Relaxed structures from a DFT study of P at the coincidence interface of Mo(001) with TiN(001)

They can include metastable forms and reference structures, such as a clean host or a free molecule. Learned potentials proposed many of the starting structures, and made any amorphous part.

A periodic cell (Mo73N36PTi36), relaxed in r2SCAN with the first 26 atoms held:
146
Lattice="6.3013 6.3013 0 -6.3013 6.3013 0 -0.3913 -0.3913 23.6406" pbc="T T T"
Ti 0.128 2.231 19.224
N -2.032 6.373 19.151
Ti 2.118 4.221 19.257
N -4.114 4.291 19.339
Ti 0.077 6.375 19.267
Ti -2.03 8.482 19.267
Ti 2.101 8.51 19.252
Ti 0.106 10.506 19.252
Ti -2.035 4.213 19.351
N 0.045 4.298 19.352
N 4.235 4.281 19.358
N 2.178 6.338 19.358
Ti -4.191 6.37 19.351
Ti 4.269 6.372 19.354
N 0.043 8.448 19.354
N -4.107 8.45 19.352
N 0.029 0.049 19.465
N -2.054 2.132 19.465
Mo -3.588 4.816 21.495
Mo -0.289 4.812 21.5
Mo 2.977 5.08 21.509
Mo -3.592 8.115 21.5
Mo -0.277 8.128 21.508
Mo -0.518 1.585 21.584
Mo 3.044 7.966 21.555
Mo -0.438 11.449 21.555
Mo 0.067 2.17 0.99
Mo -3.088 5.317 0.978
Mo 0.053 5.32 0.972
Mo 3.193 5.296 0.979
Mo -3.083 8.458 0.973
Mo 0.047 8.452 0.977
Mo 3.191 8.468 0.995
Mo 0.064 11.595 0.994
Mo -1.52 3.743 2.528
Mo 1.632 3.735 2.519
Mo -4.663 6.884 2.527
Mo -1.519 6.885 2.502
Mo 1.625 6.882 2.518
Mo -1.521 10.03 2.519
Mo 1.63 10.035 2.527
Mo 4.78 6.884 2.574
Mo 0.057 2.161 4.113
Mo -3.094 5.31 4.138
Mo 0.055 5.319 4.131
Mo 3.204 5.307 4.137
Mo -3.088 8.46 4.132
Mo 3.197 8.461 4.14
Mo 0.057 11.602 4.139
Mo 0.054 8.459 4.152
Mo -1.528 3.741 5.67
Mo 1.639 3.743 5.668
Mo -4.664 6.877 5.669
Mo -1.521 6.883 5.681
Mo 1.634 6.882 5.682
Mo 4.772 6.876 5.684
Mo -1.522 10.038 5.683
Mo 1.632 10.037 5.686
Mo 0.056 2.159 7.191
Mo -3.094 5.311 7.308
Mo 0.056 5.342 7.273
Mo 3.205 5.307 7.303
Mo -3.061 8.46 7.275
Mo 0.054 8.458 7.279
Mo 3.175 8.46 7.273
Mo 0.055 11.578 7.272
Mo -1.398 3.615 8.753
Mo 1.515 3.616 8.752
Mo -1.578 6.824 8.844
Mo 1.693 6.824 8.835
Mo -4.788 7.002 8.75
Mo 4.902 7.003 8.757
Mo -1.581 10.099 8.839
Mo 1.692 10.095 8.836
P 0.057 8.462 10.003
Mo 0.061 2.155 10.53
Mo 0.07 5.877 10.755
Mo -2.533 8.468 10.753
Mo 2.624 8.458 10.77
Mo 0.058 11.038 10.766
Mo -2.185 4.388 10.976
Mo 2.296 4.399 10.978
Mo -4.012 6.222 10.977
Mo 4.122 6.23 10.985
Ti 0.061 8.465 12.552
N 0.058 6.364 12.848
N -2.041 8.463 12.846
N 0.055 2.158 12.86
N 2.154 8.46 12.868
N 0.055 10.56 12.865
Ti 0.056 0.116 12.966
Ti -1.988 2.16 12.967
Ti 2.1 2.163 12.97
Ti -4.182 4.223 13.025
Ti 0.059 4.202 12.967
N -2.042 4.26 13.018
N 2.157 4.261 13.027
N -4.146 6.362 13.019
Ti -2.005 6.398 13.009
Ti 2.121 6.398 13.024
N 4.26 6.364 13.034
Ti -2.007 10.528 13.023
N -2.047 6.359 15.048
Ti 0.058 6.389 15.043
Ti -2.016 8.464 15.04
N 0.058 8.463 15.02
N -2.054 2.161 15.084
Ti 0.057 2.161 15.109
N -4.14 4.265 15.077
Ti -2.038 4.254 15.051
N 0.056 4.273 15.07
Ti 2.152 4.255 15.07
N 4.258 4.265 15.077
N -6.244 6.351 15.084
Ti -4.15 6.366 15.052
N 2.162 6.361 15.078
Ti 4.266 6.369 15.073
N -4.132 8.461 15.07
Ti 2.133 8.463 15.066
Ti 0.057 10.538 15.064
Ti 0.04 0.057 17.244
Ti -2.046 2.144 17.244
N 0.056 2.16 17.188
N -2.044 4.248 17.207
Ti -4.126 4.28 17.179
Ti 0.038 4.281 17.195
N 2.158 4.261 17.186
Ti 4.259 4.288 17.196
N -4.156 6.362 17.207
Ti -2.049 6.355 17.183
N 0.065 6.365 17.179
Ti 2.183 6.362 17.196
N 4.263 6.367 17.226
Ti -4.125 8.443 17.195
N -2.04 8.471 17.178
Ti 0.045 8.451 17.206
N 2.159 8.463 17.182
N 0.058 10.563 17.181
Mo -1.912 6.494 22.943
Mo 1.241 3.345 22.989
Mo -1.91 3.368 23.027
Mo -5.038 6.496 23.026
Mo 1.222 6.498 22.983
Mo -1.907 9.627 22.983
Mo 1.233 9.637 22.994
Mo 4.382 6.487 23.174

A periodic cell (Mo73N36PTi36), relaxed in r2SCAN with the first 26 atoms held:
146
Lattice="6.3013 6.3013 0 -6.3013 6.3013 0 -0.3913 -0.3913 23.6406" pbc="T T T"
Ti 0.128 2.231 19.224
N -2.032 6.373 19.151
Ti 2.118 4.221 19.257
N -4.114 4.291 19.339
Ti 0.077 6.375 19.267
Ti -2.03 8.482 19.267
Ti 2.101 8.51 19.252
Ti 0.106 10.506 19.252
Ti -2.035 4.213 19.351
N 0.045 4.298 19.352
N 4.235 4.281 19.358
N 2.178 6.338 19.358
Ti -4.191 6.37 19.351
Ti 4.269 6.372 19.354
N 0.043 8.448 19.354
N -4.107 8.45 19.352
N 0.029 0.049 19.465
N -2.054 2.132 19.465
Mo -3.588 4.816 21.495
Mo -0.289 4.812 21.5
Mo 2.977 5.08 21.509
Mo -3.592 8.115 21.5
Mo -0.277 8.128 21.508
Mo -0.518 1.585 21.584
Mo 3.044 7.966 21.555
Mo -0.438 11.449 21.555
Mo 0.108 2.171 0.988
Mo -3.049 5.318 0.979
Mo 0.094 5.323 0.977
Mo 3.233 5.296 0.983
Mo -3.041 8.457 0.975
Mo 0.088 8.454 0.979
Mo 3.227 8.469 1
Mo 0.103 11.595 0.998
Mo -1.466 3.745 2.527
Mo 1.688 3.736 2.521
Mo -4.608 6.884 2.527
Mo -1.464 6.887 2.516
Mo 1.678 6.885 2.535
Mo -1.465 10.029 2.534
Mo 1.685 10.035 2.545
Mo 4.835 6.883 2.574
Mo 0.129 2.162 4.107
Mo -3.024 5.311 4.136
Mo 0.127 5.322 4.137
Mo 3.276 5.308 4.137
Mo -3.013 8.461 4.133
Mo 0.128 11.6 4.145
Mo 0.127 8.46 4.153
Mo 3.269 8.462 4.15
Mo 1.728 3.749 5.664
Mo -1.435 3.75 5.656
Mo -4.575 6.874 5.666
Mo -1.436 6.887 5.711
Mo 1.725 6.886 5.72
Mo 4.865 6.87 5.673
Mo -1.436 10.037 5.715
Mo 1.722 10.037 5.723
Mo 0.173 2.163 7.16
Mo -3.003 5.314 7.289
Mo 3.297 5.308 7.287
Mo 0.158 5.373 7.295
Mo -2.957 8.463 7.288
Mo 0.16 8.461 7.298
Mo 3.291 8.461 7.266
Mo 0.159 11.552 7.295
Mo 1.607 3.629 8.732
Mo -1.267 3.653 8.69
Mo -4.693 6.995 8.729
Mo 5.035 6.971 8.694
Mo -1.507 6.829 8.918
Mo -1.511 10.097 8.919
Mo 1.903 6.823 8.957
Mo 1.906 10.104 8.958
Mo 0.215 8.466 10.005
P 3.559 8.461 10.129
Mo 0.219 2.158 10.568
Mo 0.077 5.67 10.635
Mo -2.688 8.465 10.643
Mo 0.071 11.267 10.625
Mo -2.185 4.386 10.977
Mo 2.295 4.4 11.012
Mo -4.008 6.22 11.01
Mo 4.115 6.235 10.985
Ti 0.008 8.463 12.716
Ti -2.113 2.16 12.842
N 0.028 6.333 12.829
N -2.087 8.462 12.827
N 0.025 10.592 12.844
N 0.023 2.157 12.881
Ti 0.028 0.123 12.974
Ti 2.099 2.162 12.98
Ti -4.24 4.173 13.001
N -2.084 4.246 12.997
Ti 0.031 4.195 12.977
N 2.136 4.262 13.034
N -4.167 6.361 13.026
Ti -2.002 6.402 12.982
Ti 2.065 6.449 13.002
N 4.219 6.377 13.008
N 2.093 8.46 12.992
Ti -2.003 10.525 12.991
Ti -2.072 4.236 15.025
Ti -4.167 6.365 15.045
N -2.066 6.351 15.037
Ti 0.037 6.376 15.041
Ti 4.232 6.384 15.044
Ti -2.051 8.466 15.042
N 0.028 8.464 15.026
N 0.032 0.055 15.079
N -2.074 2.16 15.06
Ti 0.026 2.162 15.109
N 2.143 2.159 15.074
N -4.169 4.263 15.069
N 0.031 4.268 15.066
Ti 2.135 4.254 15.063
N 4.238 4.273 15.066
N 2.134 6.364 15.07
Ti 2.113 8.465 15.113
Ti 0.034 10.549 15.066
Ti 0.026 0.061 17.237
N 0.043 2.161 17.184
N -2.057 4.248 17.198
Ti -4.137 4.282 17.188
Ti 0.024 4.278 17.191
N 2.146 4.263 17.185
Ti 4.248 4.291 17.199
N -4.167 6.361 17.207
Ti -2.062 6.353 17.185
N 0.053 6.362 17.179
Ti 2.175 6.363 17.205
N 4.251 6.369 17.216
Ti -4.134 8.442 17.195
Ti 0.027 8.45 17.194
N -2.054 8.47 17.177
N 2.147 8.463 17.201
N 0.046 10.566 17.183
Ti -2.053 2.143 17.264
Mo -1.892 6.493 22.95
Mo 1.264 3.348 22.991
Mo -1.889 3.368 23.026
Mo -5.02 6.495 23.025
Mo 1.239 6.499 22.993
Mo -1.885 9.628 22.993
Mo 1.253 9.634 23.004
Mo 4.401 6.488 23.176

A periodic cell (Mo73N36PTi36), relaxed in r2SCAN with the first 26 atoms held:
146
Lattice="6.3013 6.3013 0 -6.3013 6.3013 0 -0.3913 -0.3913 23.6406" pbc="T T T"
Ti 0.128 2.231 19.224
N -2.032 6.373 19.151
Ti 2.118 4.221 19.257
N -4.114 4.291 19.339
Ti 0.077 6.375 19.267
Ti -2.03 8.482 19.267
Ti 2.101 8.51 19.252
Ti 0.106 10.506 19.252
Ti -2.035 4.213 19.351
N 0.045 4.298 19.352
N 4.235 4.281 19.358
N 2.178 6.338 19.358
Ti -4.191 6.37 19.351
Ti 4.269 6.372 19.354
N 0.043 8.448 19.354
N -4.107 8.45 19.352
N 0.029 0.049 19.465
N -2.054 2.132 19.465
Mo -3.588 4.816 21.495
Mo -0.289 4.812 21.5
Mo 2.977 5.08 21.509
Mo -3.592 8.115 21.5
Mo -0.277 8.128 21.508
Mo -0.518 1.585 21.584
Mo 3.044 7.966 21.555
Mo -0.438 11.449 21.555
Mo 0.068 2.133 0.991
Mo -3.089 5.279 0.98
Mo 0.055 5.286 0.977
Mo 3.194 5.259 0.981
Mo -3.079 8.419 0.976
Mo 0.046 8.413 0.976
Mo 3.186 8.429 0.999
Mo 0.063 11.555 0.996
Mo -1.523 3.69 2.526
Mo 1.634 3.682 2.518
Mo -4.663 6.828 2.528
Mo -1.518 6.832 2.518
Mo 1.622 6.829 2.535
Mo -1.522 9.974 2.532
Mo 1.628 9.98 2.542
Mo 4.779 6.828 2.575
Mo 0.056 2.09 4.108
Mo -3.097 5.239 4.136
Mo 0.054 5.247 4.141
Mo 3.204 5.237 4.137
Mo -3.085 8.389 4.136
Mo 3.193 8.389 4.145
Mo 0.054 11.527 4.14
Mo 0.053 8.386 4.151
Mo -1.534 3.65 5.655
Mo 1.645 3.652 5.653
Mo -4.662 6.788 5.666
Mo -1.522 6.794 5.718
Mo 1.63 6.793 5.72
Mo 4.764 6.787 5.682
Mo -1.519 9.953 5.715
Mo 1.627 9.951 5.716
Mo 0.054 2.044 7.159
Mo -3.097 5.22 7.29
Mo 0.054 5.227 7.268
Mo 3.205 5.218 7.288
Mo -3.036 8.358 7.294
Mo 0.052 8.353 7.296
Mo 3.143 8.358 7.294
Mo 0.055 11.475 7.288
Mo -1.437 3.485 8.689
Mo 1.547 3.485 8.69
Mo -4.778 6.91 8.729
Mo 4.889 6.912 8.735
Mo -1.581 10.027 8.917
Mo 1.69 10.026 8.912
Mo -1.581 6.62 8.961
Mo 1.69 6.618 8.958
Mo 0.053 8.314 10.01
P 0.055 4.958 10.125
Mo 0.053 1.991 10.566
Mo -2.754 8.446 10.62
Mo 2.853 8.447 10.633
Mo 0.058 11.202 10.643
Mo -2.174 4.402 10.977
Mo 2.285 4.409 10.977
Mo -4.01 6.219 11.011
Mo 4.121 6.225 11.017
Ti 0.06 8.516 12.724
Ti 0.061 4.329 12.848
N -2.072 8.493 12.827
N 2.189 8.491 12.843
N 0.056 10.608 12.846
N 0.055 2.19 12.88
Ti 0.056 0.118 12.978
Ti -1.98 2.189 12.973
Ti 2.094 2.191 12.975
Ti -4.184 4.22 12.995
N -2.028 4.303 12.996
N 2.144 4.302 13.003
N -4.144 6.384 13.025
N 0.06 6.431 12.977
N 4.259 6.385 13.038
Ti -1.953 6.459 12.991
Ti 2.074 6.457 13.001
Ti -2.004 10.522 12.99
Ti -2.021 4.288 15.024
N 0.057 4.292 15.046
Ti 2.137 4.289 15.043
Ti -4.152 6.382 15.046
N -2.043 6.388 15.041
Ti -2.028 8.488 15.042
N 0.06 8.495 15.025
N 0.058 0.076 15.087
N -2.048 2.186 15.078
Ti 0.058 2.192 15.109
N 2.166 2.184 15.064
N -4.132 4.285 15.066
N 4.251 4.285 15.065
Ti 0.063 6.407 15.093
N 2.161 6.39 15.07
Ti 4.266 6.384 15.065
Ti 2.144 8.487 15.065
Ti 0.058 10.571 15.067
Ti 0.04 0.068 17.243
Ti -2.043 2.157 17.238
N 0.056 2.173 17.183
Ti -4.123 4.291 17.182
N -2.042 4.262 17.197
Ti 0.039 4.289 17.213
N 2.157 4.275 17.175
Ti 4.257 4.3 17.198
N -4.155 6.373 17.206
Ti -2.051 6.365 17.19
N 0.065 6.376 17.197
Ti 2.187 6.374 17.205
N 4.263 6.379 17.226
Ti -4.127 8.458 17.19
N -2.043 8.483 17.18
Ti 0.045 8.468 17.194
N 2.162 8.476 17.182
N 0.059 10.578 17.181
Mo -1.912 6.472 22.95
Mo -1.909 3.35 23.028
Mo 1.24 3.325 22.989
Mo -5.038 6.476 23.027
Mo 1.221 6.478 22.99
Mo -1.907 9.608 22.99
Mo 1.233 9.615 23.001
Mo 4.382 6.468 23.176

A periodic cell (Mo74N36PTi36), relaxed in r2SCAN with the first 26 atoms held:
147
Lattice="6.3013 6.3013 0 -6.3013 6.3013 0 -0.3913 -0.3913 23.6406" pbc="T T T"
Ti 0.128 2.231 19.224
N -2.032 6.373 19.151
Ti 2.118 4.221 19.257
N -4.114 4.291 19.339
Ti 0.077 6.375 19.267
Ti -2.03 8.482 19.267
Ti 2.101 8.51 19.252
Ti 0.106 10.506 19.252
Ti -2.035 4.213 19.351
N 0.045 4.298 19.352
N 4.235 4.281 19.358
N 2.178 6.338 19.358
Ti -4.191 6.37 19.351
Ti 4.269 6.372 19.354
N 0.043 8.448 19.354
N -4.107 8.45 19.352
N 0.029 0.049 19.465
N -2.054 2.132 19.465
Mo -3.588 4.816 21.495
Mo -0.289 4.812 21.5
Mo 2.977 5.08 21.509
Mo -3.592 8.115 21.5
Mo -0.277 8.128 21.508
Mo -0.518 1.585 21.584
Mo 3.044 7.966 21.555
Mo -0.438 11.449 21.555
Mo 0.068 2.121 0.972
Mo 3.194 5.248 0.956
Mo -3.09 5.269 0.957
Mo 0.054 5.272 0.954
Mo -3.079 8.408 0.954
Mo 0.047 8.401 0.956
Mo 3.185 8.419 0.976
Mo 0.063 11.543 0.975
Mo -1.525 3.672 2.495
Mo 1.634 3.664 2.486
Mo -4.664 6.811 2.5
Mo -1.519 6.816 2.479
Mo 1.621 6.813 2.496
Mo 4.777 6.81 2.547
Mo -1.521 9.957 2.499
Mo 1.625 9.963 2.509
Mo 0.055 2.065 4.073
Mo -3.098 5.215 4.091
Mo 0.054 5.222 4.09
Mo 3.204 5.212 4.093
Mo -3.084 8.366 4.097
Mo 0.052 8.366 4.112
Mo 3.19 8.366 4.105
Mo 0.054 11.508 4.106
Mo -1.533 3.614 5.609
Mo 1.64 3.616 5.606
Mo -4.661 6.762 5.624
Mo -1.519 6.76 5.644
Mo 1.627 6.76 5.647
Mo 4.763 6.76 5.641
Mo -1.516 9.923 5.664
Mo 1.622 9.922 5.667
Mo 0.054 1.986 7.115
Mo -3.093 5.188 7.208
Mo 0.053 5.168 7.188
Mo 3.2 5.183 7.207
Mo -3.017 8.307 7.239
Mo 0.052 8.31 7.246
Mo 3.126 8.307 7.24
Mo 0.053 11.455 7.246
Mo -1.518 3.4 8.619
Mo 1.626 3.402 8.617
Mo -4.772 6.872 8.719
Mo 4.882 6.873 8.726
Mo -1.558 6.568 8.841
Mo 1.668 6.564 8.838
Mo -1.661 10.085 8.835
Mo 1.776 10.089 8.829
P 0.055 4.629 9.88
Mo 0.06 8.663 9.968
Mo 0.053 1.97 10.566
Mo -2.66 8.377 10.632
Mo 2.75 8.369 10.659
Mo 0.06 11.215 10.736
Mo -2.156 4.444 10.978
Mo 2.269 4.448 10.976
Mo -3.994 6.228 11.021
Mo 4.107 6.236 11.027
Mo 0.059 6.548 11.107
N 0.055 2.203 12.884
Ti 0.062 4.289 12.884
N -2.079 8.514 12.888
N 2.196 8.512 12.908
Ti 0.061 8.591 12.891
N 0.056 10.654 12.878
Ti 0.056 0.143 12.998
Ti -1.998 2.202 12.96
Ti 2.111 2.205 12.963
Ti -4.166 4.237 13.008
N -2.034 4.304 13.016
N 2.15 4.305 13.023
N -4.144 6.399 13.05
Ti -2.016 6.459 13.034
Ti 2.134 6.456 13.04
Ti -2.023 10.539 13.002
N 0.059 6.441 13.123
N 4.26 6.4 13.064
Ti -2.028 4.29 15.044
N 0.058 0.09 15.103
N -2.044 2.194 15.089
Ti 0.058 2.197 15.123
N 2.159 2.193 15.074
N -4.135 4.295 15.085
N 0.056 4.291 15.061
Ti 2.145 4.295 15.064
N 4.253 4.295 15.083
Ti -4.156 6.392 15.076
N -2.048 6.393 15.082
Ti 0.061 6.407 15.099
N 2.163 6.396 15.11
Ti 4.268 6.394 15.098
Ti -2.044 8.499 15.069
N 0.059 8.512 15.051
Ti 2.159 8.495 15.09
Ti 0.056 10.597 15.067
N 0.056 2.177 17.189
Ti -4.12 4.296 17.2
N -2.042 4.263 17.207
Ti 0.039 4.289 17.224
N 2.156 4.277 17.186
Ti 4.254 4.307 17.217
N -4.158 6.377 17.218
Ti -2.06 6.365 17.206
N 0.065 6.379 17.205
Ti 2.197 6.376 17.234
N 4.264 6.383 17.237
Ti -4.125 8.461 17.205
N -2.044 8.487 17.194
Ti 0.045 8.473 17.198
N 2.162 8.48 17.196
N 0.058 10.583 17.187
Ti 0.037 0.074 17.253
Ti -2.045 2.159 17.255
Mo -1.914 6.467 22.931
Mo -1.91 3.345 23.013
Mo 1.237 3.318 22.973
Mo -5.038 6.471 23.015
Mo 1.22 6.471 22.973
Mo -1.909 9.602 22.974
Mo 1.232 9.609 22.985
Mo 4.381 6.462 23.162

A periodic cell (Mo74N36PTi36), relaxed in r2SCAN with the first 26 atoms held:
147
Lattice="6.3013 6.3013 0 -6.3013 6.3013 0 -0.3913 -0.3913 23.6406" pbc="T T T"
Ti 0.128 2.231 19.224
N -2.032 6.373 19.151
Ti 2.118 4.221 19.257
N -4.114 4.291 19.339
Ti 0.077 6.375 19.267
Ti -2.03 8.482 19.267
Ti 2.101 8.51 19.252
Ti 0.106 10.506 19.252
Ti -2.035 4.213 19.351
N 0.045 4.298 19.352
N 4.235 4.281 19.358
N 2.178 6.338 19.358
Ti -4.191 6.37 19.351
Ti 4.269 6.372 19.354
N 0.043 8.448 19.354
N -4.107 8.45 19.352
N 0.029 0.049 19.465
N -2.054 2.132 19.465
Mo -3.588 4.816 21.495
Mo -0.289 4.812 21.5
Mo 2.977 5.08 21.509
Mo -3.592 8.115 21.5
Mo -0.277 8.128 21.508
Mo -0.518 1.585 21.584
Mo 3.044 7.966 21.555
Mo -0.438 11.449 21.555
Mo 0.08 2.221 0.966
Mo 3.202 5.343 0.956
Mo -3.075 5.365 0.953
Mo 0.064 5.371 0.952
Mo -3.069 8.507 0.953
Mo 0.06 8.5 0.957
Mo 3.199 8.517 0.973
Mo 0.078 11.641 0.974
Mo -1.506 3.812 2.495
Mo 1.648 3.803 2.486
Mo -4.643 6.952 2.491
Mo -1.499 6.953 2.481
Mo 1.64 6.95 2.498
Mo 4.795 6.951 2.535
Mo -1.502 10.094 2.493
Mo 1.647 10.101 2.506
Mo 0.077 2.253 4.069
Mo -3.072 5.4 4.091
Mo 0.075 5.407 4.092
Mo 3.224 5.396 4.085
Mo -3.06 8.548 4.091
Mo 0.078 8.547 4.112
Mo 3.213 8.551 4.101
Mo 0.079 11.692 4.094
Mo 1.671 3.848 5.615
Mo -1.508 3.854 5.618
Mo -4.632 6.998 5.606
Mo 4.797 6.994 5.611
Mo -1.486 10.151 5.642
Mo -1.487 6.993 5.66
Mo 1.652 6.99 5.662
Mo 1.657 10.156 5.656
Mo 0.086 2.325 7.104
Mo -3.054 5.439 7.214
Mo 3.244 5.417 7.186
Mo 0.08 5.459 7.245
Mo -2.979 8.605 7.23
Mo 3.161 8.609 7.226
Mo 0.092 11.745 7.183
Mo 0.091 8.603 7.256
Mo -4.634 7.214 8.612
Mo 4.815 7.187 8.597
Mo 1.567 3.726 8.71
Mo -1.389 3.762 8.698
Mo 1.795 6.772 8.819
Mo -1.519 10.325 8.838
Mo 1.711 10.367 8.847
Mo -1.591 6.889 8.86
P -6.219 5.989 9.856
Mo 0.227 8.303 9.995
Mo 2.967 8.494 10.362
Mo 0.086 2.351 10.566
Mo 0.049 5.649 10.647
Mo -2.615 8.562 10.664
Mo -2.214 4.407 11.008
Mo 2.31 4.379 11.02
Mo 4.172 6.14 10.985
Mo -4.04 6.176 10.991
Mo 0.03 10.405 11.127
N 0.05 6.28 12.846
Ti -2.036 2.12 12.933
N 0.041 2.122 12.883
Ti -6.25 6.341 12.906
Ti 0.046 8.345 12.942
N -2.084 8.414 12.892
Ti 2.106 2.123 12.962
Ti -4.178 4.139 13.048
N -2.058 4.222 13.034
Ti 0.048 4.186 12.988
N -4.16 6.32 13.022
N 4.26 6.321 13.022
Ti -2.021 6.383 12.994
Ti 2.12 6.409 12.991
N 2.17 8.409 12.978
N 2.148 4.229 13.053
Ti -2.032 10.473 13.052
N 0.044 10.494 13.142
Ti -4.166 6.332 15.044
N -2.048 2.128 15.082
Ti 0.051 2.126 15.119
N -4.145 4.23 15.111
Ti -2.045 4.22 15.067
N 0.048 4.232 15.084
Ti 2.14 4.233 15.092
N -6.252 6.335 15.08
N -2.056 6.327 15.054
Ti 0.054 6.327 15.055
N 2.159 6.331 15.084
Ti 4.265 6.339 15.059
N -4.152 8.431 15.073
Ti -2.057 8.434 15.069
N 0.049 8.418 15.066
Ti 2.154 8.424 15.124
N -2.053 10.536 15.117
Ti 0.051 10.524 15.12
N 0.053 2.146 17.188
N -2.046 4.234 17.217
N 2.153 4.247 17.194
Ti -4.118 4.271 17.216
Ti 0.032 4.268 17.203
Ti 4.25 4.282 17.233
N -4.161 6.348 17.21
Ti -2.06 6.338 17.197
N 0.062 6.345 17.187
Ti 2.189 6.346 17.223
N 4.262 6.354 17.227
Ti -4.13 8.424 17.205
Ti 0.038 8.427 17.194
N 2.16 8.448 17.208
N -2.049 8.456 17.193
N 0.053 10.551 17.212
Ti 0.035 0.051 17.273
Ti -2.044 2.125 17.261
Mo -1.907 6.518 22.93
Mo -1.905 3.391 23.009
Mo 1.252 3.371 22.974
Mo -5.031 6.521 23.009
Mo 1.225 6.523 22.974
Mo -1.9 9.647 22.976
Mo 1.236 9.659 22.988
Mo 4.388 6.51 23.159

A periodic cell (Mo73N36PTi36), relaxed in r2SCAN with the first 26 atoms held:
146
Lattice="6.3013 6.3013 0 -6.3013 6.3013 0 -0.3913 -0.3913 23.6406" pbc="T T T"
Ti 0.128 2.231 19.224
N -2.032 6.373 19.151
Ti 2.118 4.221 19.257
N -4.114 4.291 19.339
Ti 0.077 6.375 19.267
Ti -2.03 8.482 19.267
Ti 2.101 8.51 19.252
Ti 0.106 10.506 19.252
Ti -2.035 4.213 19.351
N 0.045 4.298 19.352
N 4.235 4.281 19.358
N 2.178 6.338 19.358
Ti -4.191 6.37 19.351
Ti 4.269 6.372 19.354
N 0.043 8.448 19.354
N -4.107 8.45 19.352
N 0.029 0.049 19.465
N -2.054 2.132 19.465
Mo -3.588 4.816 21.495
Mo -0.289 4.812 21.5
Mo 2.977 5.08 21.509
Mo -3.592 8.115 21.5
Mo -0.277 8.128 21.508
Mo -0.518 1.585 21.584
Mo 3.044 7.966 21.555
Mo -0.438 11.449 21.555
Mo 0.094 2.142 1.006
Mo -3.061 5.289 0.986
Mo 0.084 5.292 0.981
Mo 3.223 5.267 0.993
Mo -3.054 8.43 0.983
Mo 0.074 8.424 0.979
Mo 3.217 8.439 1.006
Mo 0.09 11.567 1.005
Mo -1.48 3.703 2.549
Mo 1.673 3.694 2.537
Mo -1.479 6.848 2.514
Mo 1.666 6.84 2.545
Mo -1.482 9.99 2.544
Mo 1.668 9.995 2.541
Mo -4.623 6.843 2.556
Mo 4.82 6.842 2.593
Mo 0.111 2.107 4.147
Mo -3.039 5.254 4.145
Mo 0.112 5.261 4.143
Mo 0.109 8.405 4.132
Mo 3.259 5.252 4.161
Mo -3.037 8.41 4.15
Mo 3.256 8.404 4.151
Mo 0.106 11.552 4.16
Mo -1.453 3.666 5.708
Mo 1.705 3.674 5.702
Mo -4.603 6.816 5.723
Mo -1.455 6.819 5.694
Mo 1.703 6.814 5.73
Mo 4.842 6.811 5.721
Mo -1.462 9.98 5.736
Mo 1.695 9.972 5.698
Mo 0.125 8.387 7.239
Mo 0.132 2.084 7.261
Mo -2.996 5.214 7.312
Mo 0.131 5.239 7.3
Mo -2.995 8.373 7.313
Mo 3.276 8.386 7.298
Mo 0.142 11.512 7.317
Mo 3.287 5.226 7.354
Mo 1.603 3.512 8.768
Mo -4.566 6.785 8.827
Mo -1.444 6.803 8.799
Mo 5.005 6.919 8.771
Mo 1.717 9.964 8.796
Mo -1.39 3.61 8.884
Mo 1.776 6.741 8.94
Mo -1.521 10.042 8.989
Mo 0.137 8.392 10.087
Mo -2.787 5 10.495
Mo 0.04 5.539 10.517
Mo 2.98 8.479 10.521
Mo 0.217 1.991 10.633
Mo -2.787 8.252 10.65
Mo 0.266 11.301 10.659
Mo 2.303 4.397 10.999
Mo 4.126 6.215 11.006
P -4.363 6.58 11.34
Ti 0.028 8.496 12.747
N 0.017 6.354 12.796
N -2.097 8.459 12.823
N 2.168 8.501 12.812
N 0.059 10.618 12.842
N 0.007 2.205 12.908
Ti -4.171 4.219 12.924
N -2.097 4.314 12.878
Ti -2 6.388 12.914
Ti 2.065 6.456 12.938
Ti -0.021 0.134 12.994
Ti -2.04 2.241 12.96
Ti 2.082 2.239 12.997
Ti -0.02 4.254 12.966
N 2.138 4.295 13.015
N 4.225 6.383 13.021
Ti -1.983 10.502 12.954
N -4.198 6.414 13.121
N -4.164 4.279 15.04
Ti -2.086 4.304 15.043
Ti 2.138 4.291 15.047
N 4.245 4.276 15.048
N -2.061 6.382 15.011
Ti 0.04 6.391 15.028
N 2.136 6.389 15.047
Ti 4.23 6.381 15.049
Ti -2.05 8.47 15.021
N 0.042 8.48 14.988
Ti 0.052 10.571 15.047
N 0.029 0.077 15.102
N -2.075 2.186 15.064
Ti 0.032 2.184 15.109
N 2.142 2.188 15.088
N 0.03 4.293 15.051
Ti -4.17 6.38 15.108
Ti 2.129 8.485 15.051
Ti 0.02 0.067 17.249
Ti -2.056 2.153 17.234
N 0.044 2.173 17.186
Ti -4.133 4.283 17.185
N -2.054 4.26 17.2
Ti 0.026 4.292 17.179
N 2.149 4.276 17.179
Ti 4.251 4.297 17.198
N -4.163 6.371 17.218
Ti -2.053 6.364 17.187
N 0.056 6.375 17.17
Ti 2.178 6.371 17.2
N 4.249 6.376 17.22
Ti -4.132 8.461 17.198
N -2.048 8.479 17.17
Ti 0.036 8.459 17.175
N 2.149 8.471 17.173
N 0.048 10.571 17.172
Mo 1.253 3.331 22.998
Mo -1.896 3.353 23.038
Mo -5.028 6.48 23.037
Mo -1.9 6.477 22.952
Mo 1.236 6.483 23.001
Mo -1.895 9.614 22.997
Mo 1.248 9.621 23.004
Mo 4.396 6.472 23.184
